Relaxed structures from a DFT study of these cases:
- B in place of one Si atom in the top plane of the Si/Ti-terminated C54-TiSi2(131) surface; axes a < b < c
- B in place of one Si atom 0.5 Å below the Si/Ti-terminated C54-TiSi2(131) surface; axes a < b < c
- B in place of one Si atom 2.8 Å below the Si/Ti-terminated C54-TiSi2(131) surface; axes a < b < c
- B in place of one Si atom 4.6 Å below the Si/Ti-terminated C54-TiSi2(131) surface; axes a < b < c

They can include metastable forms, forms that only their symmetry keeps from distorting, and reference structures, such as a clean host or a free molecule. Many lattices were held, and may come from another functional. Learned potentials proposed many of the starting structures, and made any amorphous part.

A slab (1 B, 39 Si and 20 Ti atoms), relaxed in rev-vdW-DF2 with the first 18 atoms held:
60
Lattice="8.3057 0 0 -4.139 8.8658 0 0 0 23.3" pbc="T T F"
Si -1.577 3.965 5.5
Si 1.216 3.954 5.54
Ti 3.972 3.96 5.52
Ti -2.25 8.393 5.52
Si 0.507 8.398 5.5
Si 3.299 8.387 5.54
Si 0.493 1.588 6.075
Si 3.285 1.577 6.115
Ti 6.042 1.582 6.095
Ti -0.18 6.015 6.095
Si 2.576 6.021 6.075
Si 5.368 6.01 6.115
Ti -0.194 3.316 7.821
Si 2.562 3.321 7.801
Si 5.355 3.31 7.841
Si -0.868 7.743 7.841
Ti 1.889 7.749 7.821
Si 4.646 7.754 7.801
Si 4.603 0.959 8.311
Si -1.615 5.389 8.325
Ti 1.865 0.941 8.363
Si 7.429 0.929 8.375
Si 1.208 5.359 8.379
Ti 3.948 5.372 8.373
Si 1.183 2.654 10.135
Ti 3.948 2.672 10.108
Si 6.707 2.677 10.076
Ti -2.268 7.102 10.121
Si 0.487 7.09 10.076
Si 3.274 7.092 10.145
Ti 6.013 0.298 10.65
Si 0.466 0.295 10.681
Si 3.25 0.292 10.666
Ti -0.205 4.718 10.696
Si 2.54 4.74 10.674
Si 5.335 4.727 10.69
Ti -0.237 2.024 12.435
Si 2.526 2.019 12.376
Si 5.359 2.065 12.415
Si -0.955 6.396 12.398
Si 4.619 6.462 12.412
Ti 1.856 6.442 12.471
Si 0.543 8.637 12.759
Si -1.628 4.089 12.991
Ti 3.904 4.082 12.953
Ti -2.259 8.506 13.035
Si 1.183 4.045 13.067
Si 3.323 8.485 13.095
B -0.375 7.491 14.15
Ti 3.89 1.266 14.605
Si 1.154 1.398 14.685
Si 6.521 1.409 14.668
Si 3.283 5.764 14.747
Ti -2.223 5.854 14.68
Si 0.462 5.72 14.846
Ti 1.809 7.815 15.121
Ti -0.318 3.388 15.247
Si 5.215 3.49 15.245
Si 2.576 3.404 15.273
Si 4.538 7.868 15.274

A slab (1 B, 39 Si and 20 Ti atoms), relaxed in rev-vdW-DF2 with the first 18 atoms held:
60
Lattice="8.3057 0 0 -4.139 8.8658 0 0 0 23.3" pbc="T T F"
Si -1.577 3.965 5.5
Si 1.216 3.954 5.54
Ti 3.972 3.96 5.52
Ti -2.25 8.393 5.52
Si 0.507 8.398 5.5
Si 3.299 8.387 5.54
Si 0.493 1.588 6.075
Si 3.285 1.577 6.115
Ti 6.042 1.582 6.095
Ti -0.18 6.015 6.095
Si 2.576 6.021 6.075
Si 5.368 6.01 6.115
Ti -0.194 3.316 7.821
Si 2.562 3.321 7.801
Si 5.355 3.31 7.841
Si -0.868 7.743 7.841
Ti 1.889 7.749 7.821
Si 4.646 7.754 7.801
Si 4.614 0.957 8.314
Si -1.614 5.387 8.328
Ti 1.864 0.94 8.368
Si 7.425 0.929 8.388
Si 1.2 5.36 8.368
Ti 3.949 5.373 8.374
Si 1.18 2.682 10.122
Ti 3.951 2.678 10.097
Si 6.707 2.66 10.099
Ti -2.275 7.099 10.111
Si 0.512 7.075 10.097
Si 3.286 7.103 10.146
Si 3.295 0.243 10.636
Si 0.466 0.311 10.68
Ti 6.013 0.284 10.699
Ti -0.223 4.726 10.69
Si 5.341 4.728 10.707
Si 2.546 4.76 10.666
Si 2.612 1.987 12.165
Si 4.638 6.475 12.414
Ti -0.192 2.035 12.461
Si 5.344 1.999 12.455
Si -0.902 6.467 12.474
Ti 1.884 6.499 12.472
Si -1.651 4.058 12.961
Ti 3.891 4.073 12.98
Si 1.128 4.174 12.976
Si 0.434 8.53 12.966
Ti -2.31 8.601 13.022
Si 3.319 8.525 13.135
B 1.703 2.369 13.915
Ti 3.813 1.418 14.62
Ti -2.282 5.758 14.689
Si 0.33 5.848 14.693
Si 3.33 5.823 14.727
Si 6.563 1.404 14.758
Ti -0.142 3.359 15.129
Ti 1.793 7.89 15.245
Si 5.24 3.464 15.266
Si 4.614 7.845 15.302
Si -1.11 7.991 15.324
Si 2.552 3.568 15.403

A slab (1 B, 39 Si and 20 Ti atoms), relaxed in rev-vdW-DF2 with the first 18 atoms held:
60
Lattice="8.3057 0 0 -4.139 8.8658 0 0 0 23.3" pbc="T T F"
Si -1.577 3.965 5.5
Si 1.216 3.954 5.54
Ti 3.972 3.96 5.52
Ti -2.25 8.393 5.52
Si 0.507 8.398 5.5
Si 3.299 8.387 5.54
Si 0.493 1.588 6.075
Si 3.285 1.577 6.115
Ti 6.042 1.582 6.095
Ti -0.18 6.015 6.095
Si 2.576 6.021 6.075
Si 5.368 6.01 6.115
Ti -0.194 3.316 7.821
Si 2.562 3.321 7.801
Si 5.355 3.31 7.841
Si -0.868 7.743 7.841
Ti 1.889 7.749 7.821
Si 4.646 7.754 7.801
Si 4.605 0.959 8.327
Si -1.609 5.391 8.319
Ti 1.863 0.941 8.367
Si 7.422 0.933 8.383
Si 1.195 5.367 8.381
Ti 3.953 5.374 8.365
Si 1.194 2.677 10.139
Ti 3.94 2.668 10.115
Si 6.712 2.671 10.091
Ti -2.275 7.106 10.097
Si 0.48 7.103 10.094
Si 3.28 7.096 10.122
Si 0.481 0.316 10.65
Si 3.247 0.297 10.7
Ti 6.012 0.294 10.684
Ti -0.211 4.731 10.681
Si 2.556 4.745 10.655
Si 5.345 4.727 10.679
Si 2.529 2.03 12.42
Si 5.335 2.001 12.432
Ti 1.853 6.449 12.436
Si 4.669 6.468 12.398
Ti -0.208 2.011 12.452
Si -0.888 6.454 12.46
Si 3.261 8.444 12.838
Si -1.623 4.063 12.946
Si 0.413 8.516 12.931
Si 1.224 4.044 12.969
Ti 3.964 4.093 12.957
Ti -2.352 8.56 13.082
B -0.2 0.555 14.504
Ti 3.878 1.434 14.659
Ti -2.229 5.803 14.666
Si 0.413 5.819 14.722
Si 3.358 5.86 14.697
Si 6.384 1.575 14.763
Ti -0.098 3.262 15.081
Ti 1.886 7.943 15.127
Si 2.575 3.629 15.218
Si -0.861 7.934 15.224
Si 5.199 3.585 15.407
Si -3.588 7.779 15.427

A slab (1 B, 39 Si and 20 Ti atoms), relaxed in rev-vdW-DF2 with the first 18 atoms held:
60
Lattice="8.3057 0 0 -4.139 8.8658 0 0 0 23.3" pbc="T T F"
Si -1.577 3.965 5.5
Si 1.216 3.954 5.54
Ti 3.972 3.96 5.52
Ti -2.25 8.393 5.52
Si 0.507 8.398 5.5
Si 3.299 8.387 5.54
Si 0.493 1.588 6.075
Si 3.285 1.577 6.115
Ti 6.042 1.582 6.095
Ti -0.18 6.015 6.095
Si 2.576 6.021 6.075
Si 5.368 6.01 6.115
Ti -0.194 3.316 7.821
Si 2.562 3.321 7.801
Si 5.355 3.31 7.841
Si -0.868 7.743 7.841
Ti 1.889 7.749 7.821
Si 4.646 7.754 7.801
Si 4.608 0.958 8.318
Si -1.612 5.392 8.324
Ti 1.866 0.94 8.367
Si 7.425 0.928 8.388
Si 1.196 5.366 8.379
Ti 3.95 5.373 8.365
Si 1.185 2.671 10.128
Ti 3.949 2.675 10.099
Si 6.712 2.663 10.099
Ti -2.269 7.104 10.113
Si 0.482 7.096 10.097
Si 3.285 7.096 10.128
Si 2.554 4.749 10.637
Si 0.481 0.314 10.668
Si 3.249 0.297 10.687
Ti 6.011 0.287 10.679
Ti -0.224 4.731 10.679
Si 5.342 4.734 10.692
Si 2.531 2.047 12.349
Si 5.303 1.995 12.405
Ti 1.857 6.447 12.418
Si 4.666 6.471 12.442
Ti -0.211 2 12.486
Si -0.893 6.43 12.483
Si 1.198 4.065 12.949
Ti 3.926 4.083 12.944
Si 3.278 8.419 12.904
Si 0.428 8.482 12.92
Si -1.66 4.066 12.97
Ti -2.284 8.581 13.057
B 1.485 1.758 14.301
Ti 3.834 1.353 14.615
Si 6.322 1.544 14.678
Ti -2.295 5.798 14.706
Si 0.405 5.76 14.708
Si 3.277 5.795 14.69
Si 0.091 0.441 14.983
Ti -0.166 3.267 15.11
Ti 1.851 7.866 15.149
Si 2.492 3.424 15.168
Si -0.814 7.83 15.251
Si 5.126 3.548 15.378

A slab (1 B, 39 Si and 20 Ti atoms), relaxed in rev-vdW-DF2 with the first 18 atoms held:
60
Lattice="8.3057 0 0 -4.139 8.8658 0 0 0 23.3" pbc="T T F"
Si -1.577 3.965 5.5
Si 1.216 3.954 5.54
Ti 3.972 3.96 5.52
Ti -2.25 8.393 5.52
Si 0.507 8.398 5.5
Si 3.299 8.387 5.54
Si 0.493 1.588 6.075
Si 3.285 1.577 6.115
Ti 6.042 1.582 6.095
Ti -0.18 6.015 6.095
Si 2.576 6.021 6.075
Si 5.368 6.01 6.115
Ti -0.194 3.316 7.821
Si 2.562 3.321 7.801
Si 5.355 3.31 7.841
Si -0.868 7.743 7.841
Ti 1.889 7.749 7.821
Si 4.646 7.754 7.801
Ti 1.861 0.939 8.348
Si 4.609 0.962 8.334
Si -1.613 5.386 8.32
Si 7.415 0.937 8.394
Si 1.202 5.365 8.387
Ti 3.945 5.377 8.36
Si 1.196 2.662 10.117
Si 6.702 2.677 10.132
Ti -2.274 7.101 10.091
Si 0.492 7.109 10.096
Si 3.254 7.105 10.132
Ti 3.992 2.651 10.161
Si 0.465 0.294 10.649
Si 3.244 0.281 10.665
Ti 5.998 0.339 10.726
Ti -0.203 4.723 10.67
Si 2.559 4.727 10.664
Si 5.345 4.74 10.657
Ti -0.206 2.018 12.393
Si 2.566 2.002 12.356
B 5.3 2.007 12.413
Si 4.631 6.434 12.359
Ti 1.868 6.457 12.439
Si -0.866 6.416 12.457
Si -1.734 3.978 12.871
Ti 3.952 4.025 12.934
Ti -2.293 8.51 12.943
Si 0.443 8.575 12.862
Si 1.199 4.043 13.011
Si 3.338 8.462 13.048
Si 6.384 1.506 14.228
Ti 3.899 1.395 14.599
Ti -2.285 5.792 14.62
Si 1.182 1.378 14.687
Si 0.354 5.829 14.67
Si 3.314 5.793 14.707
Ti -0.344 3.394 15.148
Ti 1.814 7.89 15.138
Si 2.5 3.492 15.202
Si -0.969 7.926 15.231
Si 4.588 7.912 15.219
Si 5.181 3.531 15.32

A slab (1 B, 39 Si and 20 Ti atoms), relaxed in rev-vdW-DF2 with the first 18 atoms held:
60
Lattice="8.3057 0 0 -4.139 8.8658 0 0 0 23.3" pbc="T T F"
Si -1.577 3.965 5.5
Si 1.216 3.954 5.54
Ti 3.972 3.96 5.52
Ti -2.25 8.393 5.52
Si 0.507 8.398 5.5
Si 3.299 8.387 5.54
Si 0.493 1.588 6.075
Si 3.285 1.577 6.115
Ti 6.042 1.582 6.095
Ti -0.18 6.015 6.095
Si 2.576 6.021 6.075
Si 5.368 6.01 6.115
Ti -0.194 3.316 7.821
Si 2.562 3.321 7.801
Si 5.355 3.31 7.841
Si -0.868 7.743 7.841
Ti 1.889 7.749 7.821
Si 4.646 7.754 7.801
Ti 1.86 0.94 8.347
Si 4.608 0.962 8.335
Si -1.613 5.386 8.319
Si 7.414 0.937 8.395
Si 1.201 5.365 8.387
Ti 3.944 5.377 8.36
Si 1.196 2.662 10.117
Si 6.7 2.677 10.135
Ti -2.272 7.102 10.091
Si 0.493 7.109 10.096
Si 3.254 7.105 10.133
Ti 3.992 2.651 10.162
Si 0.465 0.293 10.648
Si 3.247 0.282 10.672
Ti 5.998 0.338 10.73
Ti -0.204 4.721 10.668
Si 2.558 4.725 10.664
Si 5.344 4.743 10.651
Ti -0.208 2.018 12.391
Si 2.563 2.002 12.357
B 5.331 2.045 12.395
Si 4.635 6.43 12.36
Ti 1.869 6.453 12.439
Si -0.868 6.411 12.457
Si -1.733 3.978 12.871
Ti 3.952 4.025 12.934
Ti -2.294 8.508 12.942
Si 0.434 8.556 12.865
Si 1.195 4.042 13.012
Si 3.341 8.457 13.049
Si 6.377 1.499 14.214
Ti 3.898 1.393 14.596
Ti -2.285 5.789 14.621
Si 1.181 1.376 14.686
Si 0.353 5.825 14.675
Si 3.312 5.79 14.707
Ti -0.348 3.391 15.147
Ti 1.812 7.888 15.138
Si 2.496 3.487 15.203
Si -0.972 7.924 15.231
Si 4.587 7.909 15.221
Si 5.179 3.526 15.317

A slab (1 B, 39 Si and 20 Ti atoms), relaxed in rev-vdW-DF2 with the first 18 atoms held:
60
Lattice="8.3057 0 0 -4.139 8.8658 0 0 0 23.3" pbc="T T F"
Si -1.577 3.965 5.5
Si 1.216 3.954 5.54
Ti 3.972 3.96 5.52
Ti -2.25 8.393 5.52
Si 0.507 8.398 5.5
Si 3.299 8.387 5.54
Si 0.493 1.588 6.075
Si 3.285 1.577 6.115
Ti 6.042 1.582 6.095
Ti -0.18 6.015 6.095
Si 2.576 6.021 6.075
Si 5.368 6.01 6.115
Ti -0.194 3.316 7.821
Si 2.562 3.321 7.801
Si 5.355 3.31 7.841
Si -0.868 7.743 7.841
Ti 1.889 7.749 7.821
Si 4.646 7.754 7.801
Si -1.536 5.485 8.217
Si 4.611 0.97 8.33
Ti 1.858 0.942 8.356
Si 7.411 0.94 8.398
Si 1.223 5.361 8.392
Ti 3.964 5.366 8.383
B 5.805 4.413 9.668
Si 1.198 2.673 10.124
Ti 3.993 2.702 10.095
Ti -2.291 7.009 10.115
Si 0.487 7.089 10.082
Si 6.733 2.622 10.172
Si 3.288 7.068 10.151
Si 0.477 0.291 10.653
Si 3.228 0.286 10.663
Ti 6.002 0.275 10.682
Ti -0.22 4.719 10.652
Si 2.64 4.739 10.712
Ti -0.243 2.026 12.427
Si 2.517 2.035 12.372
Si 5.287 2.029 12.416
Si -0.945 6.415 12.417
Si 4.582 6.433 12.357
Ti 1.818 6.465 12.429
Si -1.717 4.084 12.884
Ti -2.325 8.527 12.947
Si 0.393 8.506 12.932
Si 1.17 4.065 13.046
Si 3.282 8.464 13.031
Ti 3.862 4.082 13.084
Ti 3.883 1.395 14.646
Si 6.526 1.429 14.601
Ti -2.354 5.803 14.632
Si 1.176 1.387 14.696
Si 0.289 5.867 14.655
Si 3.206 5.879 14.703
Ti -0.324 3.44 15.196
Ti 1.742 7.89 15.21
Si 4.583 7.941 15.24
Si 2.412 3.492 15.261
Si 5.278 3.477 15.312
Si -1.042 7.937 15.266

A slab (1 B, 39 Si and 20 Ti atoms), relaxed in rev-vdW-DF2 with the first 18 atoms held:
60
Lattice="8.3057 0 0 -4.139 8.8658 0 0 0 23.3" pbc="T T F"
Si -1.577 3.965 5.5
Si 1.216 3.954 5.54
Ti 3.972 3.96 5.52
Ti -2.25 8.393 5.52
Si 0.507 8.398 5.5
Si 3.299 8.387 5.54
Si 0.493 1.588 6.075
Si 3.285 1.577 6.115
Ti 6.042 1.582 6.095
Ti -0.18 6.015 6.095
Si 2.576 6.021 6.075
Si 5.368 6.01 6.115
Ti -0.194 3.316 7.821
Si 2.562 3.321 7.801
Si 5.355 3.31 7.841
Si -0.868 7.743 7.841
Ti 1.889 7.749 7.821
Si 4.646 7.754 7.801
Si 4.6 0.964 8.325
Ti 1.86 0.944 8.352
Si 7.412 0.948 8.409
Si -1.628 5.357 8.358
Si 1.203 5.366 8.378
Ti 3.966 5.365 8.391
Si 1.182 2.679 10.123
Ti 3.979 2.725 10.115
Si 6.606 2.79 10.129
Ti -2.283 7.045 10.101
Si 0.493 7.104 10.09
Si 3.263 7.113 10.125
Si 0.465 0.306 10.635
Si 3.247 0.298 10.656
Ti 6.009 0.312 10.658
Ti -0.222 4.74 10.656
B 5.304 4.743 10.671
Si 2.603 4.759 10.66
Si 4.699 6.34 12.23
Ti -0.219 2.015 12.423
Si 2.537 2.013 12.362
Si 5.336 1.985 12.444
Si -0.874 6.423 12.429
Ti 1.878 6.44 12.432
Si -1.695 4.081 12.817
Ti 3.924 4.068 12.912
Ti -2.304 8.495 12.922
Si 0.436 8.491 12.907
Si 1.197 4.044 13.01
Si 3.319 8.452 13.008
Ti 3.934 1.351 14.64
Si 6.574 1.386 14.615
Ti -2.287 5.781 14.611
Si 0.343 5.828 14.636
Si 1.226 1.369 14.69
Si 3.323 5.798 14.672
Ti -0.292 3.41 15.167
Si 2.529 3.47 15.202
Si 5.234 3.481 15.221
Ti 1.809 7.836 15.176
Si -0.995 7.912 15.246
Si 4.618 7.893 15.189
